Relaxed structures from a DFT study of the aqueous equilibrium [In(C2H6O7P2)(OH)(H2O)3] ⇌ [In(C2H5O7P2)(OH)(H2O)3]⁻ + H⁺; ligand, in any protonation state: 1-hydroxyethane-1,1-diphosphonate

They can include metastable forms and fragments. Learned potentials proposed many of the starting structures.

A dissolved species (2 C, 15 H, 1 In, 12 O and 2 P atoms, singlet), relaxed in B3LYP-D4 in a continuum of water:
32
pbc="F F F"
In 1.238 -1.504 -1.061
O 0.478 0.496 -0.933
P -0.933 0.985 -0.649
O -2.018 -0.047 -0.804
O -1.125 2.217 -1.651
C -0.975 1.722 1.039
C 0.27 2.576 1.299
O -2.167 2.521 1.057
P -1.128 0.395 2.327
O -1.403 1.027 3.653
O -2.449 -0.412 1.876
O 0.075 -0.526 2.221
H 0.17 3.079 2.273
H 1.179 1.961 1.315
H 0.375 3.345 0.519
O 2.53 -0.485 -2.628
O -0.619 -1.895 -2.33
O 2.344 -3.169 -1.516
O 2.35 -0.736 0.759
O -0.048 -2.481 0.506
H 2.049 -3.905 -0.958
H -0.122 -1.815 1.257
H -1.324 -1.314 -1.946
H 2.847 -1.068 -3.338
H 1.643 -0.508 1.421
H -2.29 2.872 1.955
H -2.474 -0.533 0.894
H -2.008 2.626 -1.625
H -0.526 -1.627 -3.259
H -0.955 -2.664 0.211
H 2.105 0.272 -3.067
H 2.91 -1.406 1.185

A dissolved species (2 C, 13 H, 1 In, 11 O and 2 P atoms, singlet), relaxed in B3LYP-D4 in a continuum of water:
29
pbc="F F F"
In -1.328 -0.481 -0.947
O -0.253 1.398 -0.731
P 0.048 2.031 0.639
O 0.453 3.464 0.621
O -1.222 1.801 1.569
C 1.365 0.986 1.471
C 2.742 1.639 1.356
O 1.049 0.869 2.863
P 1.417 -0.705 0.715
O 2.168 -0.728 -0.589
O -0.013 -1.253 0.615
O 2.188 -1.524 1.855
H 2.73 2.61 1.871
H 3.507 1 1.822
H 3.014 1.801 0.305
O -2.799 0.206 0.378
O -2.46 0.214 -2.747
O 0.284 -0.955 -2.418
O -2.177 -2.539 -1.237
H 0.084 0.788 2.957
H 2.535 -2.385 1.564
H -3.123 -0.518 0.935
H -1.931 1.149 1.171
H -3.425 0.105 -2.691
H -2.189 -0.192 -3.588
H 1.124 -0.925 -1.866
H 0.222 -1.855 -2.78
H -1.58 -3.256 -0.959
H -2.429 -2.745 -2.154

A dissolved species (2 C, 15 H, 1 In, 12 O and 2 P atoms, singlet), relaxed in B3LYP-D4 in a continuum of water:
32
pbc="F F F"
In -0.138 1.091 1.068
O -1.454 0.048 -0.413
P -1.246 -1.428 -0.747
O -1.321 -2.354 0.435
O -2.41 -1.878 -1.762
C 0.328 -1.66 -1.705
C 0.78 -3.118 -1.595
O 0.081 -1.31 -3.077
P 1.67 -0.484 -1.108
O 1.492 0.818 -1.885
O 1.344 -0.262 0.412
O 3.007 -1.153 -1.276
H 1.651 -3.281 -2.245
H -0.027 -3.799 -1.91
H 1.062 -3.371 -0.564
O -1.848 2.383 1.657
O 0.504 1.45 3.252
O -0.114 2.449 -0.775
O -1.088 -0.555 2.352
O 1.69 2.633 1.224
H -2.53 -1.289 -2.527
H -0.396 -2.04 -3.502
H -1.745 2.817 2.522
H -2.047 3.093 1.023
H 0.938 2.315 3.343
H -0.21 1.434 3.912
H -0.974 2.404 -1.225
H 0.518 1.874 -1.343
H -1.217 -1.352 1.758
H -0.517 -0.853 3.078
H 1.682 3.22 0.449
H 2.537 2.158 1.174

A dissolved species (2 C, 13 H, 1 In, 11 O and 2 P atoms, singlet), relaxed in B3LYP-D4 in a continuum of water:
29
pbc="F F F"
In 0.26 0.587 1.269
O 1.489 -0.258 -0.278
P 0.92 -0.281 -1.71
O 0.725 1.072 -2.32
O 1.953 -1.092 -2.627
C -0.609 -1.331 -1.684
C -1.337 -1.244 -3.02
O -0.18 -2.693 -1.492
P -1.69 -0.849 -0.238
O -1.512 0.691 -0.092
O -0.92 -1.407 0.988
O -3.088 -1.343 -0.445
H -1.714 -0.226 -3.191
H -0.666 -1.512 -3.85
H -2.191 -1.937 -3.021
O -1.013 1.554 2.806
O 2.046 1.627 2.193
O 0.99 -0.831 2.881
O 0.64 2.556 0.023
H 2.109 2.549 1.888
H -1.783 2.019 2.435
H 1.053 -0.478 3.785
H 0.019 -2.815 -0.547
H -0.119 3.16 0.069
H 0.661 2.228 -0.913
H -0.554 2.199 3.374
H 2.06 -2.026 -2.369
H 2.087 1.656 3.164
H 0.363 -1.574 2.922

A dissolved species with 12 outer waters (2 C, 37 H, 1 In, 23 O and 2 P atoms, singlet), relaxed in B3LYP-D4 in a continuum of water:
65
pbc="F F F"
In -1.423 0.925 -0.472
O -0.534 2.861 0.042
P -0.141 3.28 1.467
O 0.046 4.742 1.687
O -1.213 2.678 2.474
C 1.416 2.346 1.927
C 2.655 3.231 1.799
O 1.317 1.925 3.293
P 1.612 0.852 0.857
O 2.141 1.21 -0.518
O 0.25 0.124 0.775
O 2.611 -0.041 1.672
H 2.579 4.068 2.507
H 3.564 2.655 2.029
H 2.746 3.638 0.784
O -2.729 1.154 1.18
O -2.811 1.914 -1.852
O 0.024 0.871 -2.151
O -2.12 -1.15 -0.929
H 0.396 1.667 3.471
H 2.996 -0.878 1.195
H -2.958 0.282 1.556
H -1.888 2.008 2.031
H -3.69 2.037 -1.404
H -2.956 1.479 -2.745
H 0.883 1.112 -1.714
H 0.178 -0.065 -2.465
H -1.413 -1.789 -0.645
H -2.212 -1.316 -1.906
O 4.136 2.795 -1.545
H 3.418 2.259 -1.138
H 3.883 2.873 -2.476
O -1.966 -1.629 -3.583
H -0.988 -1.716 -3.563
H -2.306 -2.458 -3.953
O 0.91 -3.161 3.587
H 0.248 -2.446 3.387
H 0.438 -3.799 4.143
O -0.802 -1.137 3.008
H -1.671 -1.411 2.648
H -0.393 -0.641 2.263
O 3.578 -2.078 0.494
H 2.973 -2.84 0.657
H 3.482 -1.831 -0.455
O -4.836 2.217 -0.104
H -5.564 1.579 -0.147
H -4.158 1.806 0.5
O -3.253 -1.618 1.701
H -3.151 -1.707 0.735
H -4.075 -2.078 1.928
O 3.214 -0.875 -1.989
H 2.897 -0.069 -1.514
H 4.011 -0.603 -2.468
O 0.69 -1.666 -2.806
H 1.648 -1.452 -2.778
H 0.515 -2.049 -1.909
O 1.757 -4.035 1.188
H 1.876 -4.996 1.156
H 1.458 -3.814 2.112
O -3.111 0.765 -4.211
H -2.663 -0.108 -4.104
H -2.595 1.239 -4.881
O 0.118 -2.418 -0.255
H 0.343 -1.587 0.218
H 0.613 -3.133 0.211

A dissolved species with 12 outer waters (2 C, 39 H, 1 In, 24 O and 2 P atoms, singlet), relaxed in B3LYP-D4 in a continuum of water:
68
pbc="F F F"
In 1.214 -0.615 -0.961
O 0.674 1.298 -0.118
P -0.601 2.12 -0.177
O -1.783 1.45 -0.845
O -0.203 3.463 -0.925
C -1.099 2.572 1.544
C 0.095 3.095 2.347
O -2.118 3.572 1.398
P -1.843 1.076 2.373
O -2.47 1.469 3.679
O -3.029 0.66 1.359
O -0.81 -0.027 2.429
H -0.236 3.4 3.351
H 0.868 2.323 2.455
H 0.533 3.968 1.843
O 2.52 0.572 -2.337
O -0.651 -0.514 -2.227
O 1.886 -2.366 -1.915
O 2.851 -0.561 0.54
O -0.048 -1.641 0.549
H 1.231 -3.084 -1.791
H -0.395 -1.013 1.256
H -1.211 0.21 -1.835
H 2.684 0.025 -3.141
H 2.498 -0.45 1.48
H -2.43 3.874 2.289
H -2.745 0.823 0.415
H -0.939 4.154 -1.009
H -0.446 -0.239 -3.163
H -0.838 -2.054 0.1
H 2.047 1.387 -2.674
H 3.326 -1.425 0.506
O 1.878 -0.245 2.971
H 0.915 -0.078 2.841
H 1.925 -1.144 3.376
O -2.135 5.21 -0.807
H -2.891 5.035 -1.389
H -2.359 4.782 0.05
O -4.052 -1.908 0.832
H -4.062 -2.481 1.614
H -3.713 -1.044 1.154
O -3.008 4.098 3.932
H -3.962 4.264 3.957
H -2.911 3.114 4.001
O 0.141 0.249 -4.672
H -0.404 0.051 -5.448
H 0.932 -0.341 -4.73
O 1.956 -2.848 3.925
H 1.802 -3.302 3.06
H 2.836 -3.137 4.21
O 3.655 -3.094 -0.077
H 4.484 -3.495 -0.375
H 3.1 -2.911 -0.893
O 2.346 -1.334 -4.3
H 2.991 -1.802 -4.85
H 2.179 -1.899 -3.487
O 1.118 2.584 -3.393
H 0.569 1.946 -3.895
H 0.549 2.941 -2.684
O -2.059 -2.682 -0.866
H -1.95 -1.994 -1.547
H -2.845 -2.426 -0.318
O 1.414 -3.844 1.403
H 2.276 -3.708 0.951
H 0.898 -3.039 1.17
O 0.085 -4.528 -1.171
H 0.506 -4.508 -0.29
H -0.735 -4.007 -1.053

A dissolved species with 12 outer waters (2 C, 41 H, 1 In, 25 O and 2 P atoms, singlet), relaxed in B3LYP-D4 in a continuum of water:
71
pbc="F F F"
In 1.357 -0.027 -1.65
O 0.599 1.756 -0.778
P -0.798 2.266 -0.47
O -1.944 1.422 -0.968
O -0.824 3.727 -1.097
C -0.957 2.472 1.365
C 0.315 3.079 1.964
O -2.093 3.323 1.559
P -1.319 0.819 2.144
O -1.662 1.002 3.598
O -2.658 0.341 1.388
O -0.196 -0.149 1.843
H 0.171 3.26 3.039
H 1.173 2.406 1.836
H 0.541 4.038 1.476
O 1.818 1.254 -3.527
O -0.677 -0.044 -2.964
O 2.231 -1.665 -2.596
O 2.139 -0.307 0.498
O -0.287 -1.259 -0.622
H 1.868 -2.511 -2.263
H -0.364 -1.043 0.335
H -1.317 0.399 -2.358
H 1.792 0.641 -4.302
H 1.372 -0.148 1.098
H -2.226 3.504 2.524
H -2.594 0.545 0.415
H -1.687 4.24 -0.974
H -0.635 0.526 -3.747
H -0.528 -2.209 -0.747
H 1.172 1.991 -3.686
H 2.385 -1.259 0.621
O 3.565 0.886 -1.498
H 4.16 0.107 -1.389
H 3.745 1.23 -2.387
O -3.403 -2.23 2.505
H -3.173 -1.931 3.418
H -3.239 -1.434 1.964
O -1.413 -4.043 1.919
H -0.592 -3.591 2.229
H -2.139 -3.406 2.132
O -3.02 4.988 -0.443
H -3.826 4.661 -0.872
H -2.955 4.49 0.402
O 4.588 -1.679 -1.329
H 5.332 -2.011 -1.853
H 3.775 -1.774 -1.906
O 1.855 -0.948 -5.143
H 2.659 -1.099 -5.662
H 2.031 -1.359 -4.25
O 1.535 -4.142 -1.384
H 1.794 -5.02 -1.7
H 0.568 -4.191 -1.184
O -1.048 -3.86 -0.709
H -1.841 -4.122 -1.2
H -1.25 -3.989 0.264
O 2.954 -2.914 0.639
H 2.423 -3.412 -0.028
H 3.736 -2.621 0.125
O -2.557 -1.201 4.941
H -3.27 -0.924 5.536
H -2.23 -0.365 4.524
O -2.441 3.501 4.277
H -2.216 2.54 4.215
H -3.378 3.529 4.524
O 0.054 3.3 -3.825
H -0.24 3.571 -2.932
H 0.453 4.095 -4.211
O 0.815 -2.594 2.724
H 0.452 -1.71 2.493
H 1.571 -2.716 2.121

A dissolved species (2 C, 12 H, 1 In, 11 O and 2 P atoms, charge -1, singlet), relaxed in B3LYP-D4 in a continuum of water:
28
pbc="F F F"
In -1.458 -1.101 0.574
O -1.07 0.399 -0.897
P -0.315 1.743 -0.66
O -0.432 2.655 -1.85
O -0.725 2.353 0.688
C 1.495 1.297 -0.377
C 2.378 1.628 -1.578
O 1.956 2.048 0.763
P 1.678 -0.481 0.076
O 0.646 -0.821 1.157
O 1.68 -1.393 -1.118
O 3.137 -0.572 0.744
H 2.329 2.706 -1.786
H 2.044 1.085 -2.472
H 3.425 1.357 -1.376
O -0.733 -2.514 -1.075
O -2.043 -2.59 1.872
O -2.112 0.584 1.922
O -3.566 -1.11 -0.306
H 1.152 2.329 1.244
H 3.264 0.057 1.477
H 0.217 -2.234 -1.219
H -0.7 -3.437 -0.773
H -1.26 -3.093 2.144
H -1.825 0.459 2.841
H -1.587 1.378 1.553
H -3.969 -1.993 -0.364
H -3.606 -0.742 -1.205

A dissolved species (2 C, 10 H, 1 In, 10 O and 2 P atoms, charge -1, singlet), relaxed in B3LYP-D4 in a continuum of water:
25
pbc="F F F"
In -1.71 -1.256 0.61
O -1.425 0.284 -0.804
P -0.576 1.57 -0.519
O -0.72 2.565 -1.634
O -0.867 2.095 0.892
C 1.223 1.014 -0.384
C 2.039 1.368 -1.625
O 1.795 1.684 0.756
P 1.374 -0.791 -0.033
O 0.377 -1.17 1.08
O 1.289 -1.645 -1.262
O 2.847 -0.953 0.576
H 3.083 1.038 -1.51
H 2.028 2.457 -1.774
H 1.618 0.888 -2.519
O -1.1 -2.783 -0.97
O -3.246 -2.471 1.14
O -1.99 0.247 2.258
H 1.043 1.96 1.316
H 3.037 -0.325 1.297
H -1.668 -2.767 -1.758
H -0.194 -2.479 -1.264
H -3.744 -2.056 1.862
H -1.588 1.085 1.829
H -2.923 0.443 2.442

A dissolved species (2 C, 12 H, 1 In, 11 O and 2 P atoms, charge -1, singlet), relaxed in B3LYP-D4 in a continuum of water:
28
pbc="F F F"
In -1.424 -1.141 0.533
O -1.015 0.354 -0.938
P -0.288 1.711 -0.684
O -0.398 2.623 -1.875
O -0.738 2.312 0.656
C 1.521 1.293 -0.368
C 2.42 1.623 -1.556
O 1.954 2.062 0.773
P 1.715 -0.478 0.107
O 0.663 -0.82 1.167
O 1.755 -1.403 -1.076
O 3.162 -0.544 0.806
H 3.467 1.365 -1.334
H 2.362 2.699 -1.776
H 2.107 1.067 -2.45
O -0.629 -2.576 -1.046
O -1.959 -2.707 1.759
O -2.118 0.531 1.876
O -3.495 -1.154 -0.453
H 1.14 2.327 1.245
H 3.27 0.101 1.528
H 0.318 -2.275 -1.179
H -0.58 -3.491 -0.725
H -2.378 -2.359 2.56
H -1.83 0.413 2.796
H -1.599 1.33 1.506
H -3.912 -2.032 -0.482
H -3.491 -0.833 -1.371

A dissolved species (2 C, 12 H, 1 In, 11 O and 2 P atoms, charge -1, singlet), relaxed in B3LYP-D4 in a continuum of water:
28
pbc="F F F"
In -1.367 -1.194 0.544
O -0.992 0.317 -0.925
P -0.27 1.674 -0.666
O -0.414 2.607 -1.837
O -0.687 2.251 0.695
C 1.548 1.261 -0.401
C 2.413 1.596 -1.612
O 2.011 2.027 0.73
P 1.758 -0.512 0.063
O 0.725 -0.862 1.14
O 1.781 -1.432 -1.125
O 3.215 -0.573 0.738
H 3.467 1.339 -1.421
H 2.348 2.672 -1.827
H 2.076 1.043 -2.499
O -0.613 -2.589 -1.095
O -1.911 -2.782 1.738
O -1.923 0.435 2.005
O -3.426 -1.261 -0.457
H 1.21 2.283 1.229
H 3.334 0.078 1.453
H 0.334 -2.293 -1.233
H -0.568 -3.514 -0.803
H -1.843 -2.519 2.668
H -1.493 1.257 1.574
H -2.878 0.603 2.038
H -3.682 -0.414 -0.86
H -4.152 -1.5 0.144

A dissolved species (2 C, 12 H, 1 In, 11 O and 2 P atoms, charge -1, singlet), relaxed in B3LYP-D4 in a continuum of water:
28
pbc="F F F"
In -0.36 -0.856 -1.373
O -1.27 0.928 -0.462
P -1.283 1.126 1.06
O -2.128 2.253 1.566
O -1.726 -0.252 1.714
C 0.449 1.466 1.658
C 0.617 0.958 3.097
O 0.645 2.89 1.609
P 1.76 0.722 0.573
O 1.244 -0.659 0.138
O 1.838 1.647 -0.716
O 3.068 0.729 1.297
H 0.617 -0.14 3.139
H 1.569 1.326 3.504
H -0.203 1.329 3.731
O -2.058 -1 -2.894
O -1.515 -2.051 -0.082
O 0.642 -2.653 -2.374
O 0.658 0.476 -2.645
H -0.169 3.306 1.943
H -2.518 -1.856 -2.896
H -1.777 -0.849 -3.813
H -1.661 -1.055 1.059
H -1.002 -2.814 0.225
H 1.597 -2.707 -2.199
H 0.277 -3.508 -2.088
H 1.291 0.01 -3.211
H 1.396 1.233 -1.561

A dissolved species (2 C, 14 H, 1 In, 12 O and 2 P atoms, charge -1, singlet), relaxed in B3LYP-D4 in a continuum of water:
31
pbc="F F F"
In -1.118 -0.17 -1.072
O 0.919 0.869 -0.637
P 1.246 1.548 0.693
O -0.09 2.223 1.25
O 2.357 2.55 0.678
C 1.607 0.21 1.931
C 3.098 -0.122 1.956
O 1.263 0.699 3.24
P 0.61 -1.327 1.592
O -0.759 -0.889 1.062
O 1.362 -2.093 0.414
O 0.595 -2.169 2.83
H 3.294 -0.955 2.648
H 3.456 -0.408 0.958
H 3.667 0.756 2.293
O -0.044 -1.844 -1.718
O -2.068 1.465 -0.181
O -0.322 1.13 -2.941
O -2.824 -1.71 -0.398
O -2.701 -0.277 -2.815
H 0.38 1.103 3.202
H 0.871 -2.032 -0.492
H 0.496 -1.61 -2.488
H -0.936 1.97 0.71
H -2.282 2.14 -0.843
H -0.059 0.604 -3.714
H 0.51 1.372 -2.487
H -2.488 -1.831 0.511
H -3.708 -1.322 -0.299
H -2.712 0.531 -3.355
H -3.62 -0.408 -2.53

A dissolved species (2 C, 14 H, 1 In, 12 O and 2 P atoms, charge -1, singlet), relaxed in B3LYP-D4 in a continuum of water:
31
pbc="F F F"
In -1.064 -0.064 -1.093
O 0.898 0.985 -0.546
P 1.135 1.591 0.843
O -0.249 2.194 1.36
O 2.201 2.64 0.926
C 1.545 0.179 1.964
C 3.047 -0.123 1.89
O 1.196 0.57 3.307
P 0.553 -1.347 1.542
O -0.8 -0.851 0.959
O 1.307 -2.145 0.474
O 0.372 -2.049 2.872
H 3.374 -0.292 0.854
H 3.618 0.721 2.302
H 3.284 -1.025 2.477
O 0.122 -1.788 -1.735
O -2.137 1.536 -0.279
O -0.149 1.118 -2.927
O -2.777 -1.674 -0.521
O -2.406 -0.424 -2.958
H 0.922 -0.249 3.762
H 0.686 -2.008 -0.889
H 0.746 -1.567 -2.445
H -1.049 1.987 0.751
H -2.268 2.235 -0.938
H 0.544 1.576 -2.413
H -0.715 1.815 -3.297
H -2.397 -1.775 0.376
H -3.656 -1.285 -0.388
H -2.629 0.372 -3.469
H -3.254 -0.852 -2.758

A dissolved species (2 C, 10 H, 1 In, 10 O and 2 P atoms, charge -1, singlet), relaxed in B3LYP-D4 in a continuum of water:
25
pbc="F F F"
In -1.536 0.897 -0.321
O -0.268 -0.156 -1.749
P 1.133 -0.686 -1.394
O 1.83 -1.421 -2.486
O 2.047 0.562 -0.943
C 0.958 -1.706 0.15
C 2.323 -2.152 0.662
O 0.205 -2.883 -0.188
P -0.006 -0.731 1.42
O -1.484 -0.922 0.955
O 0.275 0.769 1.077
O 0.314 -1.168 2.814
H 2.863 -2.709 -0.119
H 2.195 -2.805 1.537
H 2.933 -1.288 0.959
O -0.617 2.802 -1.139
O -3.351 0.951 -1.268
O -2.439 2.145 1.348
H 1.635 0.965 -0.139
H -0.737 -2.638 -0.212
H -0.65 3.555 -0.525
H 0.325 2.678 -1.352
H -3.263 0.556 -2.148
H -1.779 2.438 1.999
H -2.906 2.948 1.06

A dissolved species with 12 outer waters (2 C, 36 H, 1 In, 23 O and 2 P atoms, charge -1, singlet), relaxed in B3LYP-D4 in a continuum of water:
64
pbc="F F F"
In -0.461 -1.366 -0.327
O 0.076 0.245 -1.639
P 0.661 1.621 -1.241
O 0.714 2.54 -2.443
O -0.072 2.198 -0.019
C 2.399 1.336 -0.568
C 3.48 1.948 -1.455
O 2.453 1.953 0.738
P 2.695 -0.472 -0.333
O 1.541 -1 0.54
O 2.888 -1.189 -1.636
O 4.04 -0.598 0.507
H 3.31 3.028 -1.56
H 3.469 1.494 -2.455
H 4.473 1.788 -1.009
O 0.691 -2.786 -1.672
O -1.097 -2.913 0.953
O -1.295 0.156 1.102
O -2.214 -1.664 -1.628
H 1.53 2.202 0.958
H 4.02 -0.204 1.425
H 1.557 -2.32 -1.816
H 0.904 -3.561 -1.083
H -0.974 -2.629 1.872
H -1.013 -0.042 2.043
H -0.877 1.023 0.822
H -2.953 -2.051 -1.101
H -2.563 -0.85 -2.117
O -3.161 0.396 -2.926
H -2.476 0.958 -3.362
H -3.585 0.969 -2.237
O -4.064 -0.09 1.079
H -4.136 -1.034 0.826
H -3.092 0.05 1.138
O 3.734 0.682 2.84
H 4.502 1.141 3.212
H 3.271 1.339 2.272
O 1.902 -1.512 3.114
H 1.748 -1.332 2.148
H 2.583 -0.85 3.342
O -4.328 1.83 -0.917
H -4.304 1.141 -0.212
H -3.64 2.486 -0.656
O -2.314 3.649 -0.318
H -1.49 3.112 -0.17
H -2.449 4.144 0.504
O 2.909 -3.942 2.13
H 3.014 -4.607 2.827
H 2.605 -3.129 2.596
O -0.62 -0.546 3.572
H -0.617 0.169 4.226
H 0.314 -0.874 3.533
O 0.898 -4.647 0.292
H 0.128 -4.13 0.645
H 1.633 -4.428 0.91
O -0.714 4.916 -2.326
H -1.378 4.65 -1.658
H -0.146 4.114 -2.391
O -1.268 1.946 -4.225
H -1.667 2.799 -4.453
H -0.537 2.171 -3.595
O -3.702 -2.8 0.355
H -4.162 -3.652 0.338
H -2.775 -2.976 0.688
